Relaxed crystal structures

Co5NbTe4 (Cm), relaxed in r2SCAN:
{"group": "Cm", "cell": {"a": 13.625, "b": 4.009, "c": 9.242, "beta": 131.53}, "sites": [["Co", "2a", 0, 0, 0], ["Co", "2a", 0.0769, 0, 0.7376], ["Co", "2a", 0.1546, 0, 0.5087], ["Co", "2a", 0.2323, 0, 0.3204], ["Co", "2a", 0.9216, 0, 0.187], ["Nb", "2a", 0.5775, 0, 0.255], ["Te", "2a", 0.3232, 0, 0.9154], ["Te", "2a", 0.4918, 0, 0.4693], ["Te", "2a", 0.6634, 0, 0.0418], ["Te", "2a", 0.8344, 0, 0.5979]]}

NbCo4Sb2Te2 (P42/m), relaxed in r2SCAN:
{"group": "P4_2/m", "cell": {"a": 9.609, "c": 3.839}, "sites": [["Nb", "2c", 0, 0.5, 0], ["Co", "4j", 0.6695, 0.08, 0], ["Co", "4j", 0.422, 0.1792, 0], ["Te", "4j", 0.0937, 0.7732, 0], ["Sb", "4j", 0.7237, 0.5918, 0]]}

Co4NbNTe4 (I4/m), relaxed in r2SCAN:
{"group": "I4/m", "cell": {"a": 9.714, "c": 4.139}, "sites": [["Nb", "2a", 0, 0, 0], ["N", "2b", 0, 0, 0.5], ["Co", "8h", 0.1789, 0.091, 0.5], ["Te", "8h", 0.081, 0.2777, 0]]}

NbCo6Sn3 (P63/m), relaxed in r2SCAN:
{"group": "P6_3/m", "cell": {"a": 9.336, "c": 4.208}, "sites": [["Nb", "2d", "2/3", "1/3", 0.25], ["Co", "6h", 0.4419, 0.0125, 0.25], ["Co", "6h", 0.282, 0.4891, 0.25], ["Sn", "6h", 0.3093, 0.2188, 0.25]]}

Co3FeNbTe4 (Cm), relaxed in r2SCAN:
{"group": "Im", "cell": {"a": 9.677, "b": 3.981, "c": 9.72, "beta": 90.24}, "sites": [["Nb", "2a", 0, 0, 0], ["Fe", "2a", 0.663, 0, 0.5841], ["Co", "2a", 0.4084, 0, 0.6632], ["Co", "2a", 0.3343, 0, 0.4101], ["Co", "2a", 0.5863, 0, 0.3306], ["Te", "2a", 0.0773, 0, 0.2758], ["Te", "2a", 0.7221, 0, 0.0796], ["Te", "2a", 0.9157, 0, 0.724], ["Te", "2a", 0.2735, 0, 0.9124]]}

Co3MnNbTe4 (Cm), relaxed in r2SCAN:
{"group": "Im", "cell": {"a": 10.155, "b": 3.991, "c": 9.752, "beta": 88.29}, "sites": [["Nb", "2a", 0, 0, 0], ["Mn", "2a", 0.6958, 0, 0.6059], ["Co", "2a", 0.415, 0, 0.6629], ["Co", "2a", 0.3534, 0, 0.4148], ["Co", "2a", 0.598, 0, 0.3506], ["Te", "2a", 0.0708, 0, 0.276], ["Te", "2a", 0.7352, 0, 0.0746], ["Te", "2a", 0.9387, 0, 0.7222], ["Te", "2a", 0.2726, 0, 0.9095]]}

Nb2Fe3Co9P7 (P-6), relaxed in r2SCAN:
{"group": "P-6", "cell": {"a": 8.783, "c": 3.528}, "sites": [["Nb", "1c", "1/3", "2/3", 0], ["Nb", "1f", "2/3", "1/3", 0.5], ["Co", "3j", 0.4353, 0.0657, 0], ["Co", "3j", 0.1615, 0.2804, 0], ["Co", "3k", 0.3908, 0.44, 0.5], ["Fe", "3k", 0.2194, 0.0922, 0.5], ["P", "3j", 0.4154, 0.297, 0], ["P", "3k", 0.1219, 0.4094, 0.5], ["P", "1a", 0, 0, 0]]}

Co6NbTe3 (P63/m), relaxed in r2SCAN:
{"group": "P6_3/m", "cell": {"a": 9.812, "c": 4.171}, "sites": [["Nb", "2d", "2/3", "1/3", 0.25], ["Co", "6h", 0.4467, 0.017, 0.25], ["Co", "6h", 0.2876, 0.4926, 0.25], ["Te", "6h", 0.3367, 0.2361, 0.25]]}
